Relaxed crystal structures

MnGeO3 (C2/c), relaxed in HSE06:
{"group": "C2/c", "cell": {"a": 9.972, "b": 9.324, "c": 5.283, "beta": 102.35}, "sites": [["Mn", "4e", 0, 0.097, 0.25], ["Mn", "4e", 0, 0.728, 0.25], ["Ge", "8f", 0.2019, 0.409, 0.28], ["O", "8f", 0.1194, 0.0915, 0.6424], ["O", "8f", 0.119, 0.2627, 0.1228], ["O", "8f", 0.145, 0.439, 0.5759]]}

Mn12Ge11SiO36 (P1), relaxed in HSE06:
{"group": "P1", "cell": {"a": 9.275, "b": 9.254, "c": 10.198, "alpha": 73.06, "beta": 73.03, "gamma": 60.42}, "sites": [["Mn", "1a", 0.8197, 0.0137, 0.0833], ["Mn", "1a", 0.4898, 0.6723, 0.4138], ["Mn", "1a", 0.1551, 0.3411, 0.748], ["Mn", "1a", 0.1829, 0.9801, 0.9145], ["Mn", "1a", 0.5163, 0.3141, 0.5784], ["Mn", "1a", 0.8511, 0.6472, 0.2486], ["Mn", "1a", 0.1893, 0.6392, 0.0805], ["Mn", "1a", 0.8525, 0.3054, 0.4107], ["Mn", "1a", 0.5246, 0.9715, 0.7496], ["Mn", "1a", 0.812, 0.3507, 0.9193], ["Mn", "1a", 0.1478, 0.6833, 0.5819], ["Mn", "1a", 0.4823, 0.013, 0.2475], ["Si", "1a", 0.5654, 0.3808, 0.225], ["Ge", "1a", 0.2362, 0.0451, 0.558], ["Ge", "1a", 0.9008, 0.7116, 0.8925], ["Ge", "1a", 0.4389, 0.6106, 0.7695], ["Ge", "1a", 0.7708, 0.9442, 0.4371], ["Ge", "1a", 0.1058, 0.2774, 0.1037], ["Ge", "1a", 0.2241, 0.3949, 0.3901], ["Ge", "1a", 0.8851, 0.0616, 0.7253], ["Ge", "1a", 0.5543, 0.7217, 0.0611], ["Ge", "1a", 0.787, 0.5938, 0.6033], ["Ge", "1a", 0.12, 0.9288, 0.2703], ["Ge", "1a", 0.454, 0.2624, 0.9367], ["O", "1a", 0.7371, 0.9112, 0.2916], ["O", "1a", 0.4047, 0.577, 0.6244], ["O", "1a", 0.0692, 0.2443, 0.9596], ["O", "1a", 0.2691, 0.0771, 0.7047], ["O", "1a", 0.6013, 0.4074, 0.361], ["O", "1a", 0.9344, 0.7453, 0.0376], ["O", "1a", 0.7526, 0.5599, 0.4582], ["O", "1a", 0.4202, 0.2279, 0.7919], ["O", "1a", 0.0852, 0.8964, 0.125], ["O", "1a", 0.2542, 0.4271, 0.5378], ["O", "1a", 0.5871, 0.759, 0.205], ["O", "1a", 0.9167, 0.0955, 0.8717], ["O", "1a", 0.7252, 0.2642, 0.1257], ["O", "1a", 0.4072, 0.9205, 0.4517], ["O", "1a", 0.0723, 0.5889, 0.7853], ["O", "1a", 0.2674, 0.7318, 0.8777], ["O", "1a", 0.5991, 0.0657, 0.5447], ["O", "1a", 0.9348, 0.4001, 0.2106], ["O", "1a", 0.098, 0.5655, 0.2848], ["O", "1a", 0.763, 0.2313, 0.6166], ["O", "1a", 0.431, 0.8922, 0.9537], ["O", "1a", 0.9076, 0.4233, 0.7122], ["O", "1a", 0.2419, 0.7575, 0.3776], ["O", "1a", 0.575, 0.0906, 0.0445], ["O", "1a", 0.4257, 0.3027, 0.2812], ["O", "1a", 0.0867, 0.9596, 0.619], ["O", "1a", 0.7547, 0.622, 0.9529], ["O", "1a", 0.5859, 0.6982, 0.7093], ["O", "1a", 0.9189, 0.0314, 0.3768], ["O", "1a", 0.2529, 0.3652, 0.0432], ["O", "1a", 0.1398, 0.2451, 0.449], ["O", "1a", 0.7989, 0.9125, 0.7853], ["O", "1a", 0.4728, 0.5696, 0.1261], ["O", "1a", 0.8738, 0.7422, 0.5425], ["O", "1a", 0.2081, 0.0759, 0.2098], ["O", "1a", 0.5417, 0.4097, 0.8762]]}

Mn11GaGe11BO36 (P1), relaxed in HSE06:
{"group": "P1", "cell": {"a": 9.228, "b": 9.171, "c": 10.078, "alpha": 73.22, "beta": 73.04, "gamma": 59.97}, "sites": [["Ga", "1a", 0.807, 0.0351, 0.0912], ["Mn", "1a", 0.4856, 0.6666, 0.4105], ["Mn", "1a", 0.1543, 0.3496, 0.7486], ["Mn", "1a", 0.1788, 0.9868, 0.9174], ["Mn", "1a", 0.5136, 0.3198, 0.5722], ["Mn", "1a", 0.8529, 0.6534, 0.2505], ["Mn", "1a", 0.2075, 0.6354, 0.0856], ["Mn", "1a", 0.8351, 0.3145, 0.4033], ["Mn", "1a", 0.5221, 0.9706, 0.7584], ["Mn", "1a", 0.8018, 0.3701, 0.9309], ["Mn", "1a", 0.1409, 0.6927, 0.5847], ["Mn", "1a", 0.4726, 0.0221, 0.253], ["B", "1a", 0.5679, 0.3727, 0.2272], ["Ge", "1a", 0.2349, 0.0518, 0.56], ["Ge", "1a", 0.8939, 0.7253, 0.8994], ["Ge", "1a", 0.4367, 0.617, 0.7701], ["Ge", "1a", 0.7644, 0.9544, 0.438], ["Ge", "1a", 0.1078, 0.2844, 0.1032], ["Ge", "1a", 0.2388, 0.3974, 0.3842], ["Ge", "1a", 0.8754, 0.0745, 0.7318], ["Ge", "1a", 0.5506, 0.7115, 0.0725], ["Ge", "1a", 0.7859, 0.5959, 0.6036], ["Ge", "1a", 0.1089, 0.9417, 0.2721], ["Ge", "1a", 0.4626, 0.2641, 0.9388], ["O", "1a", 0.7386, 0.9273, 0.2822], ["O", "1a", 0.3999, 0.5828, 0.6253], ["O", "1a", 0.0685, 0.2515, 0.9593], ["O", "1a", 0.2655, 0.0834, 0.7099], ["O", "1a", 0.5981, 0.403, 0.3489], ["O", "1a", 0.9206, 0.7745, 0.0425], ["O", "1a", 0.7489, 0.5647, 0.4572], ["O", "1a", 0.4238, 0.2276, 0.7966], ["O", "1a", 0.0528, 0.9253, 0.127], ["O", "1a", 0.2534, 0.4351, 0.5389], ["O", "1a", 0.5842, 0.7627, 0.2104], ["O", "1a", 0.8987, 0.103, 0.8896], ["O", "1a", 0.7186, 0.2619, 0.1356], ["O", "1a", 0.4062, 0.9169, 0.4566], ["O", "1a", 0.0691, 0.5985, 0.7928], ["O", "1a", 0.2626, 0.7373, 0.8813], ["O", "1a", 0.5882, 0.0693, 0.5482], ["O", "1a", 0.9331, 0.411, 0.2077], ["O", "1a", 0.1018, 0.5718, 0.2835], ["O", "1a", 0.7551, 0.245, 0.6199], ["O", "1a", 0.4242, 0.8883, 0.9656], ["O", "1a", 0.9063, 0.4256, 0.7159], ["O", "1a", 0.2337, 0.7628, 0.3743], ["O", "1a", 0.5901, 0.0878, 0.0468], ["O", "1a", 0.4396, 0.3015, 0.2757], ["O", "1a", 0.0807, 0.9704, 0.6274], ["O", "1a", 0.7546, 0.627, 0.9579], ["O", "1a", 0.5838, 0.7046, 0.7122], ["O", "1a", 0.9117, 0.0421, 0.3863], ["O", "1a", 0.2608, 0.3647, 0.0484], ["O", "1a", 0.1497, 0.2497, 0.4442], ["O", "1a", 0.7912, 0.9231, 0.7856], ["O", "1a", 0.4807, 0.5516, 0.1298], ["O", "1a", 0.8711, 0.7473, 0.5391], ["O", "1a", 0.2066, 0.0804, 0.2113], ["O", "1a", 0.5453, 0.4148, 0.8769]]}

Mn12Ge11O32(CO4) (P1), relaxed in HSE06:
{"group": "P1", "cell": {"a": 9.276, "b": 9.246, "c": 10.125, "alpha": 72.77, "beta": 72.73, "gamma": 60.35}, "sites": [["Mn", "1a", 0.811, 0.031, 0.089], ["Mn", "1a", 0.4832, 0.683, 0.4157], ["Mn", "1a", 0.1488, 0.3546, 0.7511], ["Mn", "1a", 0.1775, 0.9937, 0.9181], ["Mn", "1a", 0.5087, 0.3263, 0.5827], ["Mn", "1a", 0.8522, 0.6586, 0.2544], ["Mn", "1a", 0.1887, 0.6516, 0.0829], ["Mn", "1a", 0.8292, 0.3188, 0.403], ["Mn", "1a", 0.5207, 0.9809, 0.7589], ["Mn", "1a", 0.8003, 0.3703, 0.9294], ["Mn", "1a", 0.1423, 0.6983, 0.5866], ["Mn", "1a", 0.4777, 0.02, 0.2518], ["C", "1a", 0.5591, 0.4007, 0.2265], ["Ge", "1a", 0.2375, 0.0615, 0.5588], ["Ge", "1a", 0.8958, 0.7262, 0.8966], ["Ge", "1a", 0.4352, 0.6244, 0.7716], ["Ge", "1a", 0.7627, 0.958, 0.4416], ["Ge", "1a", 0.1023, 0.291, 0.1078], ["Ge", "1a", 0.2386, 0.4131, 0.3856], ["Ge", "1a", 0.8783, 0.0815, 0.7271], ["Ge", "1a", 0.5527, 0.7213, 0.0711], ["Ge", "1a", 0.7835, 0.6031, 0.6049], ["Ge", "1a", 0.1127, 0.9438, 0.2737], ["Ge", "1a", 0.4504, 0.2764, 0.942], ["O", "1a", 0.7316, 0.9244, 0.2947], ["O", "1a", 0.4015, 0.5876, 0.6272], ["O", "1a", 0.0606, 0.2583, 0.9653], ["O", "1a", 0.2657, 0.0914, 0.7099], ["O", "1a", 0.5875, 0.4248, 0.3428], ["O", "1a", 0.9299, 0.7604, 0.0416], ["O", "1a", 0.7466, 0.5689, 0.4605], ["O", "1a", 0.416, 0.2382, 0.7988], ["O", "1a", 0.0744, 0.9148, 0.1279], ["O", "1a", 0.2553, 0.4428, 0.5414], ["O", "1a", 0.5859, 0.7678, 0.2101], ["O", "1a", 0.9041, 0.116, 0.8773], ["O", "1a", 0.6965, 0.3042, 0.1452], ["O", "1a", 0.4077, 0.9257, 0.4583], ["O", "1a", 0.0675, 0.6016, 0.7893], ["O", "1a", 0.2608, 0.7466, 0.8783], ["O", "1a", 0.5906, 0.0788, 0.5502], ["O", "1a", 0.9316, 0.4149, 0.2146], ["O", "1a", 0.099, 0.582, 0.2877], ["O", "1a", 0.7535, 0.2478, 0.616], ["O", "1a", 0.4268, 0.8926, 0.9634], ["O", "1a", 0.9035, 0.433, 0.7157], ["O", "1a", 0.2345, 0.7723, 0.3815], ["O", "1a", 0.5713, 0.1034, 0.05], ["O", "1a", 0.4407, 0.3307, 0.2714], ["O", "1a", 0.0807, 0.9843, 0.6194], ["O", "1a", 0.7526, 0.6319, 0.9569], ["O", "1a", 0.5831, 0.71, 0.7128], ["O", "1a", 0.9104, 0.0465, 0.3807], ["O", "1a", 0.2486, 0.3791, 0.048], ["O", "1a", 0.1649, 0.2558, 0.439], ["O", "1a", 0.7963, 0.9274, 0.7869], ["O", "1a", 0.4705, 0.5682, 0.1392], ["O", "1a", 0.868, 0.754, 0.5448], ["O", "1a", 0.204, 0.0882, 0.2135], ["O", "1a", 0.5381, 0.4237, 0.88]]}

NaMn11Ge11O32(CO4) (P1), relaxed in HSE06:
{"group": "P1", "cell": {"a": 9.261, "b": 9.362, "c": 10.052, "alpha": 72.3, "beta": 72.81, "gamma": 59.74}, "sites": [["Mn", "1a", 0.807, 0.0351, 0.0912], ["Mn", "1a", 0.4722, 0.691, 0.4151], ["Mn", "1a", 0.1413, 0.3604, 0.7541], ["Mn", "1a", 0.1728, 0.9946, 0.9195], ["Mn", "1a", 0.4967, 0.3348, 0.5814], ["Mn", "1a", 0.8455, 0.6626, 0.253], ["Na", "1a", 0.2051, 0.6431, 0.0847], ["Mn", "1a", 0.8222, 0.3182, 0.4024], ["Mn", "1a", 0.5123, 0.9918, 0.7625], ["Mn", "1a", 0.7903, 0.3747, 0.9293], ["Mn", "1a", 0.1339, 0.7041, 0.5882], ["Mn", "1a", 0.4694, 0.0284, 0.2531], ["C", "1a", 0.5455, 0.4172, 0.2282], ["Ge", "1a", 0.2317, 0.0681, 0.5593], ["Ge", "1a", 0.8946, 0.7289, 0.9017], ["Ge", "1a", 0.4244, 0.6357, 0.768], ["Ge", "1a", 0.754, 0.9662, 0.4443], ["Ge", "1a", 0.0935, 0.2956, 0.1088], ["Ge", "1a", 0.2158, 0.4275, 0.3867], ["Ge", "1a", 0.8719, 0.0888, 0.7273], ["Ge", "1a", 0.5577, 0.7253, 0.0714], ["Ge", "1a", 0.7806, 0.6128, 0.601], ["Ge", "1a", 0.1026, 0.9523, 0.273], ["Ge", "1a", 0.4405, 0.2863, 0.9443], ["O", "1a", 0.7217, 0.9321, 0.2979], ["O", "1a", 0.3987, 0.5905, 0.6228], ["O", "1a", 0.05, 0.2654, 0.9658], ["O", "1a", 0.2594, 0.1005, 0.7099], ["O", "1a", 0.5752, 0.4322, 0.3496], ["O", "1a", 0.9106, 0.7584, 0.0594], ["O", "1a", 0.7518, 0.5854, 0.4455], ["O", "1a", 0.4092, 0.2461, 0.7996], ["O", "1a", 0.059, 0.9334, 0.1266], ["O", "1a", 0.2377, 0.4543, 0.5423], ["O", "1a", 0.6059, 0.76, 0.2128], ["O", "1a", 0.8942, 0.1252, 0.8782], ["O", "1a", 0.6821, 0.316, 0.1498], ["O", "1a", 0.4002, 0.9299, 0.4582], ["O", "1a", 0.0673, 0.605, 0.7948], ["O", "1a", 0.2479, 0.7711, 0.8598], ["O", "1a", 0.5804, 0.0873, 0.552], ["O", "1a", 0.9204, 0.4214, 0.2149], ["O", "1a", 0.0563, 0.5971, 0.3013], ["O", "1a", 0.7432, 0.2569, 0.6163], ["O", "1a", 0.4252, 0.9014, 0.9694], ["O", "1a", 0.8984, 0.4378, 0.7117], ["O", "1a", 0.2264, 0.777, 0.38], ["O", "1a", 0.565, 0.1115, 0.0526], ["O", "1a", 0.4159, 0.3611, 0.2668], ["O", "1a", 0.0717, 0.9977, 0.6147], ["O", "1a", 0.7515, 0.6367, 0.9525], ["O", "1a", 0.5785, 0.7132, 0.7069], ["O", "1a", 0.9012, 0.0531, 0.384], ["O", "1a", 0.2396, 0.3788, 0.0526], ["O", "1a", 0.1613, 0.26, 0.4347], ["O", "1a", 0.7963, 0.9315, 0.7915], ["O", "1a", 0.4672, 0.5843, 0.1425], ["O", "1a", 0.8606, 0.764, 0.5512], ["O", "1a", 0.195, 0.0935, 0.2177], ["O", "1a", 0.5225, 0.4364, 0.8842]]}

NaMn11Ge11O32(CO4) (P1), relaxed in HSE06:
{"group": "P1", "cell": {"a": 9.666, "b": 9.932, "c": 9.873, "alpha": 72.35, "beta": 71.83, "gamma": 55.91}, "sites": [["Mn", "1a", 0.811, 0.033, 0.089], ["Mn", "1a", 0.4735, 0.7159, 0.4103], ["Mn", "1a", 0.1276, 0.3843, 0.7609], ["Mn", "1a", 0.1615, 0.017, 0.9167], ["Mn", "1a", 0.4997, 0.3417, 0.5947], ["Mn", "1a", 0.855, 0.6715, 0.2482], ["Na", "1a", 0.204, 0.6631, 0.073], ["Mn", "1a", 0.832, 0.346, 0.4289], ["Mn", "1a", 0.5001, 0.0205, 0.764], ["Mn", "1a", 0.7828, 0.3993, 0.9419], ["Mn", "1a", 0.1378, 0.7029, 0.581], ["Mn", "1a", 0.4748, 0.0359, 0.2508], ["C", "1a", 0.5909, 0.3547, 0.2598], ["Ge", "1a", 0.2484, 0.0963, 0.5482], ["Ge", "1a", 0.9005, 0.7826, 0.8742], ["Ge", "1a", 0.4038, 0.6522, 0.7688], ["Ge", "1a", 0.7522, 0.9598, 0.4521], ["Ge", "1a", 0.0809, 0.3004, 0.1233], ["Ge", "1a", 0.2423, 0.4381, 0.3791], ["Ge", "1a", 0.894, 0.1234, 0.7147], ["Ge", "1a", 0.5515, 0.7764, 0.0357], ["Ge", "1a", 0.7603, 0.6228, 0.6143], ["Ge", "1a", 0.0993, 0.958, 0.2758], ["Ge", "1a", 0.4213, 0.3038, 0.9515], ["O", "1a", 0.7206, 0.9386, 0.2973], ["O", "1a", 0.39, 0.608, 0.6162], ["O", "1a", 0.0395, 0.2853, 0.971], ["O", "1a", 0.2484, 0.1152, 0.7195], ["O", "1a", 0.6025, 0.3993, 0.3623], ["O", "1a", 0.9135, 0.7928, 0.0401], ["O", "1a", 0.7375, 0.5912, 0.4593], ["O", "1a", 0.3961, 0.2623, 0.8041], ["O", "1a", 0.0693, 0.9501, 0.1123], ["O", "1a", 0.2493, 0.456, 0.546], ["O", "1a", 0.5639, 0.8045, 0.1972], ["O", "1a", 0.9242, 0.1325, 0.8781], ["O", "1a", 0.7168, 0.272, 0.1707], ["O", "1a", 0.4095, 0.9301, 0.4675], ["O", "1a", 0.0606, 0.6136, 0.794], ["O", "1a", 0.2219, 0.8138, 0.8418], ["O", "1a", 0.5763, 0.101, 0.5537], ["O", "1a", 0.9078, 0.4394, 0.2264], ["O", "1a", 0.082, 0.6021, 0.2983], ["O", "1a", 0.7199, 0.2888, 0.6429], ["O", "1a", 0.3681, 0.9468, 0.9646], ["O", "1a", 0.8935, 0.4503, 0.7208], ["O", "1a", 0.2394, 0.7783, 0.3712], ["O", "1a", 0.5701, 0.1309, 0.0456], ["O", "1a", 0.4405, 0.3915, 0.2491], ["O", "1a", 0.0456, 0.1302, 0.5594], ["O", "1a", 0.6928, 0.8229, 0.8868], ["O", "1a", 0.56, 0.7062, 0.7274], ["O", "1a", 0.9056, 0.0196, 0.4017], ["O", "1a", 0.2303, 0.3624, 0.0787], ["O", "1a", 0.2567, 0.2482, 0.3999], ["O", "1a", 0.9017, 0.9397, 0.7278], ["O", "1a", 0.5889, 0.5884, 0.0377], ["O", "1a", 0.8328, 0.7645, 0.566], ["O", "1a", 0.1605, 0.1057, 0.2397], ["O", "1a", 0.457, 0.4697, 0.9038]]}

NaMnGe2O6 (C2/c), relaxed in HSE06:
{"group": "C2/c", "cell": {"a": 9.859, "b": 8.744, "c": 5.643, "beta": 105.49}, "sites": [["Na", "4e", 0, 0.2971, 0.25], ["Mn", "4e", 0, 0.9115, 0.25], ["Ge", "8f", 0.2921, 0.0918, 0.2443], ["O", "8f", 0.1093, 0.0782, 0.1566], ["O", "8f", 0.3612, 0.2739, 0.2993], ["O", "8f", 0.3643, 0.0027, 0.0271]]}

LiMn11Ge11O32(CO4) (P1), relaxed in HSE06:
{"group": "P1", "cell": {"a": 9.251, "b": 9.344, "c": 10.009, "alpha": 72.33, "beta": 72.58, "gamma": 59.79}, "sites": [["Mn", "1a", 0.807, 0.0351, 0.0912], ["Mn", "1a", 0.483, 0.6728, 0.4131], ["Mn", "1a", 0.1516, 0.3431, 0.7465], ["Mn", "1a", 0.1826, 0.9745, 0.9151], ["Mn", "1a", 0.5052, 0.3195, 0.5756], ["Mn", "1a", 0.8566, 0.6456, 0.2455], ["Li", "1a", 0.1615, 0.6698, 0.0784], ["Mn", "1a", 0.8339, 0.2992, 0.3975], ["Mn", "1a", 0.5212, 0.9734, 0.7601], ["Mn", "1a", 0.801, 0.3584, 0.9223], ["Mn", "1a", 0.143, 0.6868, 0.582], ["Mn", "1a", 0.4789, 0.0081, 0.246], ["C", "1a", 0.5573, 0.3956, 0.2234], ["Ge", "1a", 0.2399, 0.0532, 0.5526], ["Ge", "1a", 0.9034, 0.7106, 0.8963], ["Ge", "1a", 0.4304, 0.6154, 0.7716], ["Ge", "1a", 0.7623, 0.9483, 0.4402], ["Ge", "1a", 0.1033, 0.2786, 0.1027], ["Ge", "1a", 0.2282, 0.4114, 0.3747], ["Ge", "1a", 0.8806, 0.0709, 0.7237], ["Ge", "1a", 0.5651, 0.7043, 0.068], ["Ge", "1a", 0.7866, 0.5961, 0.5978], ["Ge", "1a", 0.1134, 0.9322, 0.2672], ["Ge", "1a", 0.449, 0.2693, 0.9399], ["O", "1a", 0.7316, 0.9134, 0.2929], ["O", "1a", 0.404, 0.576, 0.6224], ["O", "1a", 0.0608, 0.2463, 0.9596], ["O", "1a", 0.268, 0.0815, 0.7056], ["O", "1a", 0.5872, 0.4126, 0.3446], ["O", "1a", 0.9242, 0.7379, 0.0533], ["O", "1a", 0.7631, 0.568, 0.4398], ["O", "1a", 0.4175, 0.2291, 0.7943], ["O", "1a", 0.0679, 0.9098, 0.1224], ["O", "1a", 0.2465, 0.4388, 0.5327], ["O", "1a", 0.6151, 0.741, 0.2078], ["O", "1a", 0.9049, 0.106, 0.8748], ["O", "1a", 0.6975, 0.294, 0.1442], ["O", "1a", 0.4097, 0.9138, 0.4523], ["O", "1a", 0.0759, 0.5867, 0.7884], ["O", "1a", 0.2557, 0.7387, 0.8763], ["O", "1a", 0.5892, 0.0698, 0.5489], ["O", "1a", 0.929, 0.4047, 0.209], ["O", "1a", 0.0765, 0.5805, 0.2808], ["O", "1a", 0.7531, 0.2388, 0.6116], ["O", "1a", 0.433, 0.882, 0.967], ["O", "1a", 0.9069, 0.4204, 0.7063], ["O", "1a", 0.2389, 0.7585, 0.374], ["O", "1a", 0.5745, 0.0924, 0.0463], ["O", "1a", 0.4346, 0.3324, 0.2642], ["O", "1a", 0.0825, 0.9781, 0.6119], ["O", "1a", 0.76, 0.6185, 0.9473], ["O", "1a", 0.5833, 0.6965, 0.705], ["O", "1a", 0.9116, 0.0336, 0.3792], ["O", "1a", 0.2485, 0.363, 0.0485], ["O", "1a", 0.1683, 0.2457, 0.4282], ["O", "1a", 0.8049, 0.9134, 0.7867], ["O", "1a", 0.478, 0.5601, 0.1376], ["O", "1a", 0.8691, 0.7457, 0.5462], ["O", "1a", 0.2032, 0.0756, 0.2117], ["O", "1a", 0.5393, 0.4124, 0.8773]]}

LiMn11Ge11O32(CO4) (P1), relaxed in HSE06:
{"group": "P1", "cell": {"a": 9.668, "b": 9.957, "c": 9.806, "alpha": 72.17, "beta": 71.93, "gamma": 56.04}, "sites": [["Mn", "1a", 0.811, 0.033, 0.089], ["Mn", "1a", 0.4743, 0.7167, 0.4178], ["Mn", "1a", 0.129, 0.379, 0.7592], ["Mn", "1a", 0.166, 0.0084, 0.918], ["Mn", "1a", 0.4993, 0.3385, 0.5932], ["Mn", "1a", 0.8601, 0.6655, 0.2494], ["Li", "1a", 0.1406, 0.7169, 0.0759], ["Mn", "1a", 0.8325, 0.3442, 0.4278], ["Mn", "1a", 0.5004, 0.0165, 0.7651], ["Mn", "1a", 0.7859, 0.3893, 0.9433], ["Mn", "1a", 0.1406, 0.6993, 0.5858], ["Mn", "1a", 0.4801, 0.026, 0.2449], ["C", "1a", 0.5976, 0.3428, 0.2603], ["Ge", "1a", 0.2454, 0.101, 0.5439], ["Ge", "1a", 0.9031, 0.7745, 0.8758], ["Ge", "1a", 0.4085, 0.6391, 0.7835], ["Ge", "1a", 0.7536, 0.9538, 0.4527], ["Ge", "1a", 0.0854, 0.2935, 0.1233], ["Ge", "1a", 0.2446, 0.4421, 0.3699], ["Ge", "1a", 0.8972, 0.1145, 0.7127], ["Ge", "1a", 0.5552, 0.7673, 0.0367], ["Ge", "1a", 0.7587, 0.619, 0.6178], ["Ge", "1a", 0.1023, 0.9508, 0.2788], ["Ge", "1a", 0.4272, 0.2948, 0.9515], ["O", "1a", 0.7245, 0.9317, 0.296], ["O", "1a", 0.3879, 0.608, 0.6252], ["O", "1a", 0.0435, 0.2769, 0.971], ["O", "1a", 0.2497, 0.1079, 0.7199], ["O", "1a", 0.6058, 0.3925, 0.3613], ["O", "1a", 0.9171, 0.7892, 0.0407], ["O", "1a", 0.738, 0.5879, 0.4601], ["O", "1a", 0.396, 0.2588, 0.8026], ["O", "1a", 0.0717, 0.9413, 0.1148], ["O", "1a", 0.2496, 0.4585, 0.5401], ["O", "1a", 0.5694, 0.7941, 0.199], ["O", "1a", 0.9308, 0.1211, 0.8768], ["O", "1a", 0.7255, 0.2622, 0.1709], ["O", "1a", 0.4101, 0.9382, 0.4614], ["O", "1a", 0.0615, 0.6041, 0.7984], ["O", "1a", 0.229, 0.7869, 0.8725], ["O", "1a", 0.5781, 0.0951, 0.5537], ["O", "1a", 0.9139, 0.4348, 0.2252], ["O", "1a", 0.098, 0.608, 0.2745], ["O", "1a", 0.7235, 0.2785, 0.64], ["O", "1a", 0.3718, 0.9398, 0.9666], ["O", "1a", 0.893, 0.4445, 0.7223], ["O", "1a", 0.2439, 0.7746, 0.3762], ["O", "1a", 0.5768, 0.1175, 0.0422], ["O", "1a", 0.4525, 0.3673, 0.2516], ["O", "1a", 0.049, 0.1205, 0.5578], ["O", "1a", 0.6951, 0.8179, 0.8875], ["O", "1a", 0.5573, 0.7054, 0.7285], ["O", "1a", 0.9086, 0.0107, 0.404], ["O", "1a", 0.2394, 0.3488, 0.0807], ["O", "1a", 0.2303, 0.2659, 0.403], ["O", "1a", 0.9132, 0.9267, 0.7264], ["O", "1a", 0.5963, 0.5793, 0.0371], ["O", "1a", 0.8348, 0.7576, 0.5661], ["O", "1a", 0.1618, 0.0994, 0.2409], ["O", "1a", 0.4859, 0.4443, 0.9009]]}

LiMn11Ge11O32(SO4) (P1), relaxed in HSE06:
{"group": "P1", "cell": {"a": 9.637, "b": 9.55, "c": 10.001, "alpha": 73.08, "beta": 73.21, "gamma": 57.67}, "sites": [["Mn", "1a", 0.8197, 0.0157, 0.0833], ["Mn", "1a", 0.4817, 0.6962, 0.4264], ["Mn", "1a", 0.141, 0.3517, 0.7568], ["Mn", "1a", 0.1767, 0.9879, 0.9265], ["Mn", "1a", 0.509, 0.3191, 0.5944], ["Mn", "1a", 0.8516, 0.6565, 0.2593], ["Mn", "1a", 0.1779, 0.6443, 0.0936], ["Mn", "1a", 0.864, 0.3213, 0.4276], ["Mn", "1a", 0.5043, 0.9888, 0.7521], ["Li", "1a", 0.8524, 0.3274, 0.911], ["Mn", "1a", 0.1584, 0.6708, 0.5812], ["Mn", "1a", 0.4809, 0.0292, 0.2638], ["S", "1a", 0.5848, 0.4105, 0.2039], ["Ge", "1a", 0.2169, 0.0597, 0.5692], ["Ge", "1a", 0.9081, 0.7308, 0.8892], ["Ge", "1a", 0.4311, 0.6095, 0.7844], ["Ge", "1a", 0.7652, 0.9475, 0.4509], ["Ge", "1a", 0.0931, 0.2814, 0.1153], ["Ge", "1a", 0.223, 0.3751, 0.3975], ["Ge", "1a", 0.8816, 0.0774, 0.7309], ["Ge", "1a", 0.5718, 0.7524, 0.0582], ["Ge", "1a", 0.7729, 0.5995, 0.6212], ["Ge", "1a", 0.1098, 0.9328, 0.284], ["Ge", "1a", 0.4389, 0.2668, 0.9519], ["O", "1a", 0.7328, 0.9264, 0.2965], ["O", "1a", 0.4046, 0.5807, 0.6288], ["O", "1a", 0.0695, 0.2463, 0.9656], ["O", "1a", 0.2602, 0.0835, 0.7159], ["O", "1a", 0.6049, 0.4246, 0.3396], ["O", "1a", 0.9343, 0.7562, 0.0449], ["O", "1a", 0.7398, 0.5758, 0.4667], ["O", "1a", 0.4124, 0.2331, 0.8011], ["O", "1a", 0.0793, 0.8996, 0.1352], ["O", "1a", 0.2551, 0.4221, 0.5429], ["O", "1a", 0.5861, 0.7773, 0.2172], ["O", "1a", 0.9115, 0.105, 0.8824], ["O", "1a", 0.7408, 0.294, 0.1282], ["O", "1a", 0.393, 0.9415, 0.458], ["O", "1a", 0.0799, 0.5962, 0.7871], ["O", "1a", 0.2613, 0.738, 0.8935], ["O", "1a", 0.5885, 0.0817, 0.5503], ["O", "1a", 0.9238, 0.4163, 0.2199], ["O", "1a", 0.0941, 0.5631, 0.2974], ["O", "1a", 0.753, 0.2464, 0.6193], ["O", "1a", 0.4239, 0.9119, 0.9616], ["O", "1a", 0.9047, 0.4288, 0.7229], ["O", "1a", 0.2479, 0.7585, 0.3837], ["O", "1a", 0.5707, 0.0968, 0.0603], ["O", "1a", 0.4552, 0.3684, 0.2246], ["O", "1a", 0.083, 0.9721, 0.6266], ["O", "1a", 0.7605, 0.6616, 0.9439], ["O", "1a", 0.5696, 0.6942, 0.7263], ["O", "1a", 0.9136, 0.0181, 0.3986], ["O", "1a", 0.2413, 0.3549, 0.0647], ["O", "1a", 0.0965, 0.2644, 0.476], ["O", "1a", 0.807, 0.9318, 0.784], ["O", "1a", 0.5176, 0.5842, 0.1112], ["O", "1a", 0.8473, 0.748, 0.563], ["O", "1a", 0.178, 0.0838, 0.2324], ["O", "1a", 0.5154, 0.4103, 0.8948]]}
